Relaxed structures from a DFT study of MoI adsorbed on Si-terminated hexagonal MoSi2(10-11)

They can include metastable forms and reference structures, such as a clean host or a free molecule. Learned potentials proposed many of the starting structures, and made any amorphous part.

A slab (IMo19Si42), relaxed in rev-vdW-DF2 with the first 27 atoms held:
62
Lattice="10.3614 0 0 -1.1248 10.3002 0 0 0 22.5" pbc="T T F"
Si 4.466 0.665 6
Si 9.451 2.389 6.018
Si 7.545 4.098 6
Si 2.169 5.822 6.018
Si 0.262 7.532 6
Si 5.248 9.255 6.018
Si 1.502 1.751 6.596
Si 4.58 5.184 6.596
Si 7.659 8.617 6.596
Si 7.383 1.099 7.139
Mo 5.476 2.832 7.148
Si 0.1 4.532 7.139
Mo 8.555 6.265 7.148
Si 3.179 7.965 7.139
Mo 1.273 9.699 7.148
Mo 9.818 0.487 7.717
Mo 2.536 3.92 7.717
Mo 5.614 7.354 7.717
Si 3.408 1.566 8.296
Mo 8.417 3.292 8.287
Si 6.487 4.999 8.296
Mo 1.134 6.726 8.287
Si -0.796 8.433 8.296
Mo 4.213 10.159 8.287
Si 0.491 2.657 8.839
Si 3.57 6.09 8.839
Si 6.649 9.524 8.839
Si 1.384 0.372 9.37
Si 6.367 2.095 9.398
Si 4.471 3.814 9.379
Si 9.468 5.524 9.41
Si 7.558 7.222 9.378
Si 2.142 8.964 9.423
Si 8.776 1.476 10.07
Si 1.503 4.913 10.082
Si 4.528 8.341 10.079
Mo 2.337 2.553 10.483
Mo 5.477 6.004 10.549
Mo 8.495 9.403 10.483
Si 4.245 0.804 10.557
Si 7.367 4.239 10.552
Si 0.083 7.686 10.602
Mo 6.684 0.241 11.151
Mo 9.787 3.624 11.17
Mo 2.524 7.052 11.197
Mo 5.24 2.981 11.597
Si 6.463 8.266 11.642
Mo 1.043 9.905 11.607
Mo 8.358 6.46 11.659
Si 0.314 1.268 11.854
Si 3.341 4.648 11.853
Si 7.695 2.399 12.225
Si 0.392 5.827 12.248
Si 3.427 9.344 12.279
Si 8.756 0.012 12.846
Si 3.18 1.701 12.817
Si 1.489 3.449 12.873
Si 6.137 4.775 12.903
Si 4.361 6.968 12.892
Si 9.375 8.615 12.854
Mo 6.641 6.917 13.635
I 7.368 7.239 16.127

A slab (IMo19Si42), relaxed in rev-vdW-DF2 with the first 27 atoms held:
62
Lattice="10.3614 0 0 -1.1248 10.3002 0 0 0 22.5" pbc="T T F"
Si 4.466 0.665 6
Si 9.451 2.389 6.018
Si 7.545 4.098 6
Si 2.169 5.822 6.018
Si 0.262 7.532 6
Si 5.248 9.255 6.018
Si 1.502 1.751 6.596
Si 4.58 5.184 6.596
Si 7.659 8.617 6.596
Si 7.383 1.099 7.139
Mo 5.476 2.832 7.148
Si 0.1 4.532 7.139
Mo 8.555 6.265 7.148
Si 3.179 7.965 7.139
Mo 1.273 9.699 7.148
Mo 9.818 0.487 7.717
Mo 2.536 3.92 7.717
Mo 5.614 7.354 7.717
Si 3.408 1.566 8.296
Mo 8.417 3.292 8.287
Si 6.487 4.999 8.296
Mo 1.134 6.726 8.287
Si -0.796 8.433 8.296
Mo 4.213 10.159 8.287
Si 0.491 2.657 8.839
Si 3.57 6.09 8.839
Si 6.649 9.524 8.839
Si 1.4 0.355 9.378
Si 6.345 2.097 9.423
Si 4.463 3.805 9.371
Si 9.445 5.529 9.398
Si 7.55 7.248 9.379
Si 2.185 8.957 9.41
Si 8.731 1.475 10.078
Si 1.493 4.909 10.07
Si 4.582 8.346 10.082
Mo 2.337 2.536 10.483
Mo 5.416 5.986 10.482
Mo 8.556 9.438 10.549
Si 4.286 0.82 10.602
Si 7.323 4.238 10.557
Si 0.084 7.673 10.552
Mo 6.728 0.185 11.198
Mo 9.763 3.675 11.15
Mo 2.504 7.058 11.17
Si 0.306 1.4 11.642
Mo 5.246 3.039 11.607
Mo 8.319 6.415 11.596
Mo 1.074 9.893 11.66
Si 3.392 4.701 11.855
Si 6.42 8.082 11.853
Si 0.412 5.832 12.225
Si 3.47 9.26 12.247
Si 7.63 2.478 12.279
Si 1.473 3.442 12.847
Si 6.259 5.135 12.817
Si 8.566 0.103 12.893
Si 3.219 1.748 12.854
Si 4.567 6.883 12.873
Si 9.217 8.208 12.903
Mo 0.486 0.049 13.634
I 1.221 0.353 16.126

A slab (IMo19Si42), relaxed in rev-vdW-DF2 with the first 27 atoms held:
62
Lattice="10.3614 0 0 -1.1248 10.3002 0 0 0 22.5" pbc="T T F"
Si 4.466 0.665 6
Si 9.451 2.389 6.018
Si 7.545 4.098 6
Si 2.169 5.822 6.018
Si 0.262 7.532 6
Si 5.248 9.255 6.018
Si 1.502 1.751 6.596
Si 4.58 5.184 6.596
Si 7.659 8.617 6.596
Si 7.383 1.099 7.139
Mo 5.476 2.832 7.148
Si 0.1 4.532 7.139
Mo 8.555 6.265 7.148
Si 3.179 7.965 7.139
Mo 1.273 9.699 7.148
Mo 9.818 0.487 7.717
Mo 2.536 3.92 7.717
Mo 5.614 7.354 7.717
Si 3.408 1.566 8.296
Mo 8.417 3.292 8.287
Si 6.487 4.999 8.296
Mo 1.134 6.726 8.287
Si -0.796 8.433 8.296
Mo 4.213 10.159 8.287
Si 0.491 2.657 8.839
Si 3.57 6.09 8.839
Si 6.649 9.524 8.839
Si 1.386 0.377 9.373
Si 6.34 2.097 9.426
Si 4.471 3.809 9.374
Si 9.451 5.535 9.408
Si 7.552 7.239 9.371
Si 2.163 8.973 9.437
Si 8.749 1.481 10.104
Si 1.498 4.903 10.068
Si 4.576 8.362 10.116
Mo 2.358 2.558 10.459
Mo 5.423 6.001 10.484
Mo 8.481 9.423 10.498
Si 4.273 0.82 10.615
Si 7.357 4.27 10.588
Si 0.09 7.7 10.57
Mo 9.791 3.623 11.155
Mo 2.522 7.023 11.174
Mo 6.684 0.179 11.288
Mo 5.254 3.079 11.631
Mo 8.39 6.429 11.579
Mo 1.031 9.941 11.608
Si 3.402 4.719 11.829
Si 0.254 1.26 11.855
Si 6.608 8.072 11.898
Si 0.417 5.816 12.213
Si 7.668 2.453 12.252
Si 3.321 9.23 12.36
Si 3.219 1.753 12.824
Si 1.438 3.389 12.801
Si 6.305 5.217 12.825
Si -0.898 8.518 12.794
Si 4.585 7.034 12.875
Si 7.7 10.234 12.938
Mo 5.39 9.372 13.608
I 4.952 10.28 16.036

A slab (IMo19Si42), relaxed in rev-vdW-DF2 with the first 27 atoms held:
62
Lattice="10.3614 0 0 -1.1248 10.3002 0 0 0 22.5" pbc="T T F"
Si 4.466 0.665 6
Si 9.451 2.389 6.018
Si 7.545 4.098 6
Si 2.169 5.822 6.018
Si 0.262 7.532 6
Si 5.248 9.255 6.018
Si 1.502 1.751 6.596
Si 4.58 5.184 6.596
Si 7.659 8.617 6.596
Si 7.383 1.099 7.139
Mo 5.476 2.832 7.148
Si 0.1 4.532 7.139
Mo 8.555 6.265 7.148
Si 3.179 7.965 7.139
Mo 1.273 9.699 7.148
Mo 9.818 0.487 7.717
Mo 2.536 3.92 7.717
Mo 5.614 7.354 7.717
Si 3.408 1.566 8.296
Mo 8.417 3.292 8.287
Si 6.487 4.999 8.296
Mo 1.134 6.726 8.287
Si -0.796 8.433 8.296
Mo 4.213 10.159 8.287
Si 0.491 2.657 8.839
Si 3.57 6.09 8.839
Si 6.649 9.524 8.839
Si 1.392 0.381 9.379
Si 6.389 2.09 9.41
Si 4.479 3.789 9.377
Si 9.424 5.531 9.423
Si 7.541 7.239 9.371
Si 2.162 8.962 9.398
Si 8.786 1.479 10.082
Si 1.449 4.908 10.079
Si 4.572 8.343 10.07
Mo 2.398 2.571 10.55
Mo 5.416 5.97 10.483
Mo 8.495 9.419 10.482
Si 4.287 0.806 10.552
Si 7.366 4.253 10.602
Si 0.041 7.671 10.557
Mo 2.48 7.108 11.15
Mo 6.707 0.191 11.17
Mo 9.807 3.618 11.198
Si 3.385 4.834 11.642
Mo 8.325 6.472 11.607
Mo 1.036 9.849 11.596
Mo 5.279 3.027 11.66
Si 0.262 1.214 11.854
Si 6.471 8.134 11.854
Si 7.674 2.393 12.246
Si 3.491 9.265 12.225
Si 0.348 5.91 12.279
Si 4.551 6.876 12.847
Si 9.338 8.569 12.817
Si 8.77 0.014 12.873
Si 3.061 1.34 12.903
Si 1.283 3.535 12.893
Si 6.298 5.182 12.854
Mo 3.565 3.483 13.634
I 4.298 3.784 16.127
